Relaxed structures from a DFT study of interstitial F in amorphous In-Ga-Zn oxide (In:Ga:Zn = 2:3:1)

They can include metastable forms and reference structures, such as a clean host or a free molecule. Learned potentials proposed many of the starting structures, and made any amorphous part.

A periodic cell (FGa36In24O102Zn12, charge -1), relaxed in r2SCAN:
175
Lattice="13.0351 0 0 0 13.0351 0 0 0 13.0351" pbc="T T T"
O 4.367 7.237 0.02
Ga 1.686 1.016 0.057
O 11.29 6.791 0.138
O 0.646 7.826 0.171
Ga 5.543 3.337 0.301
O 5.506 9.9 0.266
O 3.515 0.895 0.386
O 6.848 4.602 0.467
Ga 3.575 5.621 0.539
Ga 0.058 6.066 0.57
O 8.374 0.089 0.933
O 8.406 10.257 0.852
O 12.552 4.232 0.993
In 6.755 11.564 0.959
O 8.032 7.486 1.15
Zn 9.758 6.625 1.314
Ga 4.432 8.707 1.291
O 11.592 9.631 1.274
O 1.929 5.58 1.399
In 0.291 10.966 1.365
Ga 12.056 1.19 1.506
O 9.621 4.723 1.492
O 0.804 1.664 1.554
In 9.971 11.564 1.587
O 11.831 12.441 1.836
In 6.522 6.213 1.943
O 5.473 2.585 1.995
O 4.608 5.419 2.04
O 5.749 12.982 2.049
Ga 4.279 1.133 2.066
Zn 7.216 1.313 2.115
In 1.248 3.628 2.126
O 5.91 8.235 2.511
O 11.017 2.203 2.631
O 12.692 6.585 2.572
O 3.182 8.505 2.614
In 11.231 4.323 2.782
F 0.659 9.056 2.838
In 8.107 9.053 2.793
O 2.948 2.755 2.963
In 1.714 7.102 3.039
In 11.591 8.381 2.978
O 7.133 10.944 3.11
O 1.279 11.479 3.122
Zn 4.465 3.984 3.24
O 9.715 7.439 3.156
O 9.944 10.196 3.197
O 8.133 2.362 3.382
O 9.479 12.843 3.473
O 3.734 0.29 3.616
O 7.258 5.492 3.713
Ga 9.739 1.581 3.803
O 0.053 3.992 3.785
Zn 5.285 12.046 3.884
In 2.562 10.047 4.031
Ga 8.102 11.992 4.287
Ga 2.658 1.524 4.374
Zn 7.177 3.655 4.435
Zn 5.572 8.749 4.414
O 4.53 10.385 4.476
O 0.91 1.019 4.627
O 10.23 4.804 4.635
O 2.333 5.723 4.556
In 8.795 6.378 4.697
Ga 0.579 12.259 4.671
Ga 10.75 10.729 4.782
O 5.276 3.657 4.895
O 7.614 8.656 4.902
O 11.723 9.161 4.889
O 6.71 12.966 4.97
Ga 0.685 5.067 5.104
O 1.916 8.351 5.171
O 11.844 12.142 5.162
O 10.335 1.94 5.53
O 9.106 11.096 5.626
O 5.181 7.338 5.733
O 1.835 11.301 5.714
O 12.862 6.478 5.929
O 2.815 2.309 6.025
Ga 9.896 3.653 6.086
Zn 0.615 2.111 6.201
O 8.057 3.801 6.204
In 3.177 6.987 6.215
Ga 4.19 3.52 6.303
In 0.091 8.618 6.331
Ga 8 9.775 6.342
Zn 11.097 0.395 6.528
O 0.466 3.989 6.594
O 8.304 6.772 6.693
Ga 6.26 12.683 6.737
O 6.532 10.816 6.779
O 4.431 12.855 6.84
Ga 3.087 11.55 7.017
Ga 6.413 7.004 7.054
O 3.383 4.985 7.151
O 12.65 1.056 7.425
O 10.788 4.502 7.507
Ga 12.142 5.794 7.49
O 12.195 10.125 7.474
O 7.108 0.877 7.797
O 4.999 2.771 7.776
O 9.082 9.37 7.835
O 3.682 9.982 7.834
In 7.066 3.176 7.898
O 11.305 7.389 7.903
Ga 9.53 7.523 7.858
O 9.973 12.631 7.923
O 6.104 5.541 8.132
O 1.164 8.293 8.132
Zn 10.552 10.841 8.089
O 6.449 8.524 8.176
Ga 5.478 10.109 8.208
In 1.712 4.178 8.255
O 3.679 7.264 8.305
In 3.716 1.23 8.375
O 9.154 2.412 8.51
O 2.471 12.543 8.453
Ga 8.721 0.643 8.647
O 1.851 2.198 8.761
O 0.269 5.507 8.941
Ga 4.333 5.613 8.913
Ga 0.296 1.251 9.09
Ga 2.747 8.689 9.129
O 5.847 11.582 9.228
In 10.652 3.47 9.332
In 12.74 9.3 9.311
O 8.87 7.054 9.527
Zn 7.75 8.815 9.576
O 3.032 4.521 9.842
O 7.12 3.742 9.887
O 11.385 10.81 9.99
O 12.219 2.359 10.053
O 1.667 10.075 10.122
Ga 2.12 11.857 10.096
In 7.207 5.778 10.308
O 0.592 12.898 10.255
O 8.18 0.366 10.485
O 3.989 1.668 10.498
Ga 0.661 6.454 10.505
O 4.354 9.222 10.537
O 5.108 5.996 10.581
Ga 7.004 11.891 10.557
O 2.112 7.615 10.727
O 12.276 7.711 10.685
O 8.024 10.351 10.787
O 11.043 4.652 10.921
Zn 7.287 2.258 11.015
Ga 3.072 3.195 11.125
In 10.407 6.635 11.102
Zn 9.91 10.501 11.141
O 6.802 7.867 11.165
Ga 4.937 7.652 11.3
O 3.484 12.07 11.306
In 12.363 12.007 11.582
Ga 4.616 0.553 11.878
O 1.54 2.482 11.946
In 12.545 3.409 11.939
O 0.614 5.279 11.895
O 8.643 5.762 11.871
O 10.059 8.694 11.895
Ga 4.272 10.509 11.95
Ga 1.623 8.933 12.031
O 5.92 12.163 12.045
O 8.824 2.737 12.145
O 0.017 10.064 12.23
O 5.963 1.852 12.341
In 9.568 0.868 12.429
O 10.418 11.974 12.366
In 8.01 8.744 12.543
O 3.927 4.03 12.647
O 11.564 1.573 12.767
Ga 11.902 8.59 12.752
Ga 8.652 4.326 13.03
O 2.947 9.718 13.032
O 0.894 12.427 12.954

A periodic cell (FGa36In24O102Zn12, charge -1), relaxed in HSE06:
175
Lattice="13.0351 0 0 0 13.0351 0 0 0 13.0351" pbc="T T T"
Ga 1.678 1.017 0.043
Ga 8.646 4.332 0.002
O 4.351 7.252 0.033
O 2.871 9.716 0.013
O 11.271 6.784 0.13
O 0.626 7.805 0.175
Ga 5.545 3.351 0.292
O 5.421 9.957 0.311
O 3.508 0.881 0.368
O 6.85 4.611 0.488
Ga 3.584 5.622 0.538
Ga 0.03 6.051 0.555
O 8.396 10.267 0.835
O 8.388 0.087 0.923
In 6.744 11.562 0.945
O 12.547 4.223 0.984
O 8.037 7.497 1.172
Zn 9.759 6.623 1.338
Ga 4.43 8.702 1.324
O 11.661 9.605 1.319
O 1.933 5.558 1.377
In 0.267 11.001 1.364
Ga 12.042 1.208 1.488
O 0.791 1.67 1.533
O 9.63 4.724 1.489
In 9.934 11.612 1.601
O 11.803 12.461 1.816
Ga 4.293 1.114 2.032
O 5.457 2.577 1.97
O 4.62 5.417 2.031
In 6.526 6.217 1.96
O 5.767 12.983 2.042
Zn 7.225 1.313 2.117
In 1.229 3.625 2.12
O 12.685 6.572 2.548
O 5.909 8.225 2.506
O 11.016 2.205 2.639
O 3.166 8.483 2.626
In 11.226 4.314 2.778
In 8.125 9.07 2.791
O 2.923 2.776 2.957
In 1.713 7.065 2.978
In 11.615 8.361 3.007
F 0.673 8.985 2.98
O 7.148 10.945 3.091
O 1.254 11.43 3.125
Zn 4.462 3.964 3.22
O 9.729 7.457 3.168
O 9.95 10.22 3.173
O 8.128 2.367 3.389
O 9.456 12.859 3.473
O 3.731 0.302 3.58
O 7.282 5.508 3.714
Ga 9.732 1.59 3.806
O 0.047 4.022 3.769
Zn 5.272 12.05 3.877
In 2.549 10.016 4.056
Ga 2.662 1.531 4.347
Ga 8.096 11.986 4.285
Zn 5.583 8.753 4.41
O 4.521 10.377 4.421
Zn 7.184 3.672 4.45
O 2.305 5.777 4.547
O 0.927 1.014 4.627
O 10.217 4.809 4.624
In 8.806 6.395 4.695
Ga 0.591 12.258 4.665
Ga 10.754 10.723 4.769
O 5.277 3.683 4.881
O 7.624 8.671 4.886
O 11.695 9.144 4.911
O 6.701 12.945 4.973
Ga 0.681 5.081 5.099
O 11.857 12.127 5.152
O 1.95 8.397 5.288
O 10.33 1.943 5.526
O 9.11 11.09 5.606
O 5.189 7.354 5.746
O 1.864 11.332 5.703
O 12.849 6.478 5.932
O 2.851 2.299 6
Ga 9.902 3.657 6.071
Zn 0.675 2.099 6.226
O 8.067 3.787 6.226
In 3.195 6.991 6.216
Ga 4.21 3.519 6.296
In 0.092 8.61 6.346
Ga 8.007 9.779 6.331
Zn 11.118 0.398 6.519
O 0.517 3.99 6.575
O 8.299 6.79 6.68
Ga 6.269 12.676 6.744
O 6.532 10.807 6.766
O 4.446 12.846 6.871
Ga 3.085 11.557 7.031
O 3.403 4.987 7.138
Ga 6.414 7.018 7.066
O 12.664 1.062 7.427
O 10.821 4.47 7.487
Ga 12.14 5.795 7.492
O 12.198 10.099 7.486
O 7.144 0.862 7.787
O 5.027 2.75 7.751
O 9.076 9.368 7.822
In 7.09 3.134 7.905
O 11.274 7.358 7.91
Ga 9.511 7.527 7.866
O 3.68 9.999 7.861
O 9.988 12.626 7.909
Zn 10.557 10.831 8.086
In 1.735 4.197 8.243
O 6.104 5.572 8.152
O 1.133 8.277 8.166
O 6.44 8.532 8.192
Ga 5.48 10.118 8.198
O 3.655 7.261 8.31
In 3.721 1.242 8.367
O 2.476 12.56 8.457
O 9.166 2.4 8.556
Ga 8.747 0.63 8.653
O 1.857 2.209 8.713
O 0.273 5.49 8.931
Ga 4.342 5.633 8.924
Ga 0.316 1.253 9.088
Ga 2.724 8.681 9.138
O 5.89 11.569 9.221
In 10.69 3.458 9.305
In 12.735 9.296 9.325
O 8.854 7.062 9.537
Zn 7.734 8.819 9.595
O 3.059 4.505 9.826
O 7.122 3.748 9.87
O 12.243 2.364 10.047
O 11.379 10.796 9.987
O 1.657 10.085 10.114
Ga 2.129 11.857 10.089
In 7.207 5.776 10.299
O 0.598 12.897 10.254
O 8.201 0.357 10.482
O 3.972 1.654 10.487
Ga 0.631 6.452 10.491
O 5.122 6.016 10.589
O 4.324 9.207 10.578
Ga 7.016 11.886 10.569
O 2.07 7.616 10.728
O 12.248 7.694 10.669
O 8.036 10.35 10.796
O 11.026 4.64 10.898
Zn 7.299 2.268 11.011
Ga 3.083 3.192 11.122
In 10.403 6.621 11.105
O 6.808 7.882 11.204
Zn 9.915 10.509 11.167
Ga 4.952 7.66 11.327
O 3.493 12.059 11.305
In 12.372 11.976 11.554
Ga 4.623 0.55 11.866
O 1.545 2.485 11.936
In 12.538 3.411 11.927
O 0.579 5.277 11.879
O 8.636 5.754 11.862
O 10.073 8.696 11.913
Ga 1.588 8.912 12.035
Ga 4.193 10.483 11.982
O 5.952 12.202 12.047
O 8.794 2.726 12.189
O 13.025 10.046 12.217
O 5.938 1.885 12.308
In 9.571 0.872 12.419
O 10.442 11.998 12.357
O 3.935 4.045 12.633
In 8.051 8.727 12.554
O 11.536 1.615 12.768
Ga 11.895 8.581 12.779
O 0.865 12.435 12.949

A periodic cell (Ga36In24O102Zn12), relaxed in r2SCAN:
174
Lattice="13.0351 0 0 0 13.0351 0 0 0 13.0351" pbc="T T T"
Ga 1.685 1.057 0.031
Ga 8.617 4.342 0.017
O 4.326 7.246 0
O 0.695 7.856 0.107
O 11.324 6.82 0.205
O 5.539 9.883 0.239
Ga 5.541 3.329 0.296
O 3.508 0.899 0.366
O 6.81 4.63 0.48
Ga 3.575 5.616 0.516
Ga 0.112 6.114 0.59
O 8.37 0.104 0.933
O 8.429 10.279 0.856
O 12.534 4.293 1.027
In 6.752 11.56 0.956
O 8.009 7.528 1.217
Ga 4.35 8.75 1.239
Zn 9.741 6.638 1.32
O 11.779 9.599 1.335
In 0.302 11.043 1.282
O 1.936 5.564 1.394
Ga 12.041 1.206 1.481
O 0.789 1.671 1.538
O 9.588 4.739 1.511
In 9.943 11.631 1.606
O 11.83 12.46 1.818
Ga 4.268 1.121 2.047
O 5.458 2.579 1.99
In 6.463 6.245 1.963
Zn 7.206 1.324 2.111
In 1.234 3.626 2.123
O 4.545 5.447 2.071
O 5.75 12.981 2.051
O 5.756 8.229 2.497
O 2.954 8.648 2.48
O 10.995 2.169 2.638
O 12.9 6.815 2.594
In 11.169 4.259 2.784
In 8.145 9.072 2.803
O 2.933 2.721 2.949
In 11.592 8.387 2.996
In 1.881 7.013 3.101
O 7.144 10.935 3.108
Zn 4.442 3.968 3.233
O 9.755 7.423 3.183
O 9.995 10.183 3.163
O 1.04 11.097 3.212
O 8.126 2.36 3.387
O 3.667 0.208 3.548
O 9.471 12.824 3.49
O 7.234 5.501 3.709
Ga 9.717 1.565 3.827
O 0.027 4.055 3.755
Zn 5.287 12.055 3.88
In 2.625 10.035 4.102
Ga 2.646 1.472 4.345
Ga 8.088 11.981 4.309
Zn 7.159 3.657 4.433
Zn 5.606 8.731 4.414
O 4.579 10.376 4.485
O 0.908 0.935 4.595
O 10.22 4.791 4.638
O 2.385 5.632 4.605
In 8.781 6.357 4.7
Ga 0.544 12.178 4.693
O 11.887 9.261 4.816
Ga 10.764 10.746 4.76
O 5.259 3.632 4.883
O 7.625 8.64 4.881
O 6.703 12.961 4.981
Ga 0.692 5.035 5.125
O 1.923 8.29 5.107
O 11.817 12.162 5.187
O 10.318 1.94 5.541
O 9.112 11.052 5.604
O 5.186 7.331 5.735
O 1.865 11.294 5.717
O 12.894 6.46 5.944
O 2.806 2.268 5.991
Ga 9.883 3.651 6.102
Zn 0.657 2.053 6.195
O 8.044 3.818 6.199
In 3.193 6.95 6.238
Ga 4.17 3.496 6.289
In 0.092 8.593 6.338
Ga 7.998 9.751 6.347
Zn 11.086 0.412 6.551
O 0.468 3.939 6.588
O 8.302 6.78 6.697
O 6.54 10.805 6.78
Ga 6.266 12.675 6.757
O 4.439 12.856 6.839
Ga 3.104 11.556 7.035
Ga 6.412 6.99 7.065
O 3.379 4.959 7.162
O 12.661 1.041 7.424
O 10.778 4.518 7.513
Ga 12.134 5.798 7.498
O 12.186 10.114 7.46
O 7.1 0.888 7.806
O 4.99 2.77 7.769
O 9.08 9.363 7.84
O 3.694 9.975 7.824
In 7.051 3.201 7.896
O 11.31 7.409 7.857
Ga 9.53 7.517 7.87
O 9.951 12.626 7.918
O 6.102 5.521 8.128
O 1.182 8.308 8.113
Zn 10.542 10.839 8.08
O 6.46 8.514 8.181
Ga 5.49 10.098 8.218
In 1.696 4.179 8.261
O 3.694 7.252 8.3
In 3.724 1.228 8.384
O 9.16 2.425 8.489
O 2.474 12.546 8.452
Ga 8.718 0.66 8.643
O 1.86 2.2 8.756
O 0.262 5.517 8.945
Ga 4.338 5.596 8.918
Ga 0.291 1.279 9.087
Ga 2.765 8.69 9.112
O 5.866 11.583 9.221
In 10.637 3.491 9.342
In 12.738 9.304 9.3
O 8.89 7.055 9.548
Zn 7.758 8.815 9.586
O 3.016 4.541 9.849
O 7.149 3.76 9.89
O 12.224 2.397 10.047
O 11.363 10.802 9.977
O 1.671 10.08 10.118
Ga 2.113 11.868 10.095
O 0.586 12.913 10.236
In 7.221 5.789 10.335
O 8.185 0.381 10.489
O 3.994 1.69 10.496
Ga 0.671 6.469 10.509
O 4.383 9.23 10.501
O 5.118 5.995 10.58
Ga 7.023 11.896 10.552
O 2.13 7.626 10.694
O 12.274 7.719 10.678
O 8.027 10.349 10.801
O 11.019 4.669 10.939
Zn 7.276 2.27 11.012
Ga 3.069 3.21 11.116
In 10.413 6.655 11.147
O 6.804 7.868 11.176
Zn 9.914 10.489 11.168
Ga 4.933 7.655 11.289
O 3.495 12.087 11.276
In 12.337 12.028 11.533
Ga 4.612 0.561 11.863
O 1.529 2.519 11.937
In 12.53 3.45 11.945
O 0.612 5.303 11.906
O 8.639 5.806 11.927
Ga 4.338 10.541 11.898
O 10.071 8.703 11.962
Ga 1.651 8.979 11.976
O 5.911 12.151 12.031
O 8.791 2.756 12.169
O 0.012 10.102 12.196
O 5.967 1.843 12.344
In 9.552 0.887 12.413
O 10.418 11.995 12.367
O 3.93 4.026 12.642
In 7.986 8.756 12.569
O 11.542 1.619 12.758
Ga 11.95 8.601 12.761
O 0.893 12.472 12.906
O 2.989 9.76 12.972
